Relaxed crystal structures

Y2BiGaO7 (Imma), relaxed in r2SCAN:
{"group": "Imma", "cell": {"a": 7.396, "b": 7.254, "c": 10.342}, "sites": [["Ga", "4a", 0, 0, 0], ["Bi", "4c", 0.25, 0.25, 0.25], ["Y", "4b", 0, 0, 0.5], ["Y", "4d", 0.25, 0.25, 0.75], ["O", "4e", 0, 0.25, 0.9244], ["O", "4e", 0, 0.25, 0.3481], ["O", "4e", 0, 0.25, 0.626], ["O", "16j", 0.2085, 0.033, 0.1233]]}

TlY2BiO7 (C2221), relaxed in r2SCAN:
{"group": "C222_1", "cell": {"a": 7.834, "b": 10.594, "c": 7.462}, "sites": [["Tl", "4a", -0.0222, 0, 0], ["Y", "8c", 0.2333, 0.2672, 0.2552], ["Bi", "4a", 0.5016, 0, 0], ["O", "4b", 0, 0.1352, 0.25], ["O", "4b", 0, 0.4127, 0.25], ["O", "4b", 0, 0.8694, 0.25], ["O", "8c", 0.1846, 0.3659, 0.5397], ["O", "8c", 0.2019, 0.3717, 0.9717]]}

TlY2BiO7 (P-1), relaxed in r2SCAN:
{"group": "P-1", "cell": {"a": 6.367, "b": 6.588, "c": 7.739, "alpha": 89.81, "beta": 72.43, "gamma": 80.88}, "sites": [["Tl", "2i", 0.001, 0.5271, 0.2462], ["Y", "2i", 0.4606, 0.2678, 0.3832], ["Y", "2i", 0.4872, 0.253, 0.882], ["Bi", "1a", 0, 0, 0], ["Bi", "1b", 0, 0, 0.5], ["O", "2i", 0.0863, 0.2863, 0.0042], ["O", "2i", 0.08, 0.2921, 0.4553], ["O", "2i", 0.1035, 0.9008, 0.223], ["O", "2i", 0.3406, 0.9154, 0.4536], ["O", "2i", 0.3604, 0.9201, 0.8795], ["O", "2i", 0.3491, 0.45, 0.6692], ["O", "2i", 0.3519, 0.4662, 0.1569]]}

Y2BiInO7 (P-1), relaxed in r2SCAN:
{"group": "P-1", "cell": {"a": 6.39, "b": 6.456, "c": 7.612, "alpha": 89.72, "beta": 72.78, "gamma": 80.68}, "sites": [["In", "2i", 0.005, 0.5305, 0.2461], ["Y", "2i", 0.4581, 0.2706, 0.384], ["Y", "2i", 0.4785, 0.2608, 0.8847], ["Bi", "1a", 0, 0, 0], ["Bi", "1b", 0, 0, 0.5], ["O", "2i", 0.0734, 0.2969, 0.0165], ["O", "2i", 0.0712, 0.3005, 0.4475], ["O", "2i", 0.0865, 0.8746, 0.2274], ["O", "2i", 0.3395, 0.9223, 0.4503], ["O", "2i", 0.3554, 0.9262, 0.8832], ["O", "2i", 0.3385, 0.4492, 0.6698], ["O", "2i", 0.3513, 0.4646, 0.1589]]}

Y2BiInO7 (C2221), relaxed in r2SCAN:
{"group": "C222_1", "cell": {"a": 7.765, "b": 10.61, "c": 7.378}, "sites": [["In", "4a", -0.0405, 0, 0], ["Y", "8c", 0.2334, 0.267, 0.2615], ["Bi", "4a", 0.5051, 0, 0], ["O", "4b", 0, 0.1354, 0.25], ["O", "4b", 0, 0.4118, 0.25], ["O", "4b", 0, 0.8774, 0.25], ["O", "8c", 0.1761, 0.3646, 0.5473], ["O", "8c", 0.2139, 0.376, 0.9785]]}

LuY2BiO7 (Cmcm), relaxed in r2SCAN:
{"group": "Cmcm", "cell": {"a": 7.48, "b": 10.612, "c": 7.564}, "sites": [["Lu", "4a", 0, 0, 0], ["Y", "8g", 0.2341, 0.2646, 0.25], ["Bi", "4b", 0, 0.5, 0], ["O", "4c", 0, 0.1354, 0.25], ["O", "4c", 0, 0.4159, 0.25], ["O", "4c", 0, 0.8714, 0.25], ["O", "16h", 0.2093, 0.3744, 0.5299]]}

TlY2BiO7 (C2), relaxed in r2SCAN:
{"group": "C2", "cell": {"a": 10.562, "b": 7.85, "c": 7.51, "beta": 92.29}, "sites": [["Tl", "2a", 0, 0.978, 0], ["Tl", "2b", 0, 0.0023, 0.5], ["Bi", "2a", 0, 0.4842, 0], ["Bi", "2b", 0, 0.4821, 0.5], ["Y", "4c", 0.2682, 0.2172, 0.2537], ["Y", "4c", 0.2658, 0.7504, 0.2479], ["O", "4c", 0.1356, -0.0157, 0.2177], ["O", "4c", 0.8692, -0.0156, 0.276], ["O", "4c", 0.412, -0.018, 0.2498], ["O", "4c", 0.3678, 0.1717, 0.5412], ["O", "4c", 0.3661, 0.7956, 0.9662], ["O", "4c", 0.3687, 0.1789, 0.9738], ["O", "4c", 0.3717, 0.7829, 0.5363]]}

TlY2BiO7 (P21/c), relaxed in r2SCAN:
{"group": "P2_1/c", "cell": {"a": 7.528, "b": 7.758, "c": 10.566, "beta": 90.95}, "sites": [["Tl", "2a", 0, 0, 0], ["Tl", "2b", 0.5, 0, 0], ["Y", "4e", 0.2484, 0.2452, 0.2238], ["Y", "4e", 0.2504, 0.7118, 0.243], ["Bi", "2c", 0, 0, 0.5], ["Bi", "2d", 0.5, 0, 0.5], ["O", "4e", 0.0323, 0.1536, 0.3445], ["O", "4e", 0.0351, 0.7262, 0.8923], ["O", "4e", 0.2385, 0.5303, 0.63], ["O", "4e", 0.2504, 0.0127, 0.5836], ["O", "4e", 0.2631, 0.0331, 0.864], ["O", "4e", 0.4678, 0.1487, 0.3418], ["O", "4e", 0.4696, 0.7275, 0.8938]]}

Y2BiGaO7 (P-1), relaxed in r2SCAN:
{"group": "P-1", "cell": {"a": 6.101, "b": 6.615, "c": 7.658, "alpha": 88.94, "beta": 71.75, "gamma": 78.66}, "sites": [["Ga", "2i", 0.0097, 0.4606, 0.2301], ["Y", "2i", 0.4472, 0.2787, 0.3861], ["Y", "2i", 0.4918, 0.2556, 0.876], ["Bi", "1a", 0, 0, 0], ["Bi", "1b", 0, 0, 0.5], ["O", "2i", 0.0744, 0.2915, 0.0166], ["O", "2i", 0.0639, 0.2918, 0.4257], ["O", "2i", 0.0832, 0.8929, 0.2294], ["O", "2i", 0.358, 0.9119, 0.439], ["O", "2i", 0.3709, 0.915, 0.8819], ["O", "2i", 0.3148, 0.4621, 0.6765], ["O", "2i", 0.3235, 0.4835, 0.1633]]}

Y3BiO7 (Pnma), relaxed in r2SCAN:
{"group": "Pnma", "cell": {"a": 7.546, "b": 10.591, "c": 7.61}, "sites": [["Y", "4c", -0.0115, 0.25, 0.7811], ["Y", "8d", 0.2532, 0.4794, 0.0276], ["Bi", "4c", -0.001, 0.25, 0.2451], ["O", "4c", 0.2513, 0.25, 0.1396], ["O", "8d", 0.2442, 0.3852, 0.7652], ["O", "8d", 0.9642, 0.3782, 0.0391], ["O", "8d", 0.0368, 0.3902, 0.4262]]}
